Relaxed crystal structures

Ca4As2O (I4/mmm), no spin, relaxed in r2SCAN:
{"group": "I4/mmm", "cell": {"a": 4.535, "c": 15.385}, "sites": [["Ca", "4c", 0, 0.5, 0], ["Ca", "4e", 0, 0, 0.1713], ["As", "4e", 0, 0, 0.363], ["O", "2a", 0, 0, 0]]}

HfBe2 (P6/mmm), no spin, relaxed in r2SCAN:
{"group": "P6/mmm", "cell": {"a": 3.778, "c": 3.17}, "sites": [["Hf", "1a", 0, 0, 0], ["Be", "2d", "1/3", "2/3", 0.5]]}

Hf2Be4O (P-6m2), relaxed in r2SCAN:
{"group": "P-6m2", "cell": {"a": 3.812, "c": 6.542}, "sites": [["Hf", "1a", 0, 0, 0], ["Hf", "1b", 0, 0, 0.5], ["Be", "2h", "1/3", "2/3", 0.2504], ["Be", "2i", "2/3", "1/3", 0.31], ["O", "1c", "1/3", "2/3", 0]]}

Yb2Al4O (P-6m2), relaxed in r2SCAN:
{"group": "P-6m2", "cell": {"a": 4.51, "c": 7.498}, "sites": [["Yb", "1a", 0, 0, 0], ["Yb", "1b", 0, 0, 0.5], ["Al", "2h", "1/3", "2/3", 0.2436], ["Al", "2i", "2/3", "1/3", 0.3126], ["O", "1c", "1/3", "2/3", 0]]}

Lu2Be4O (P-6m2), relaxed in r2SCAN:
{"group": "P-6m2", "cell": {"a": 3.899, "c": 7.196}, "sites": [["Lu", "1a", 0, 0, 0], ["Lu", "1b", 0, 0, 0.5], ["Be", "2h", "1/3", "2/3", 0.2271], ["Be", "2i", "2/3", "1/3", 0.3056], ["O", "1c", "1/3", "2/3", 0]]}
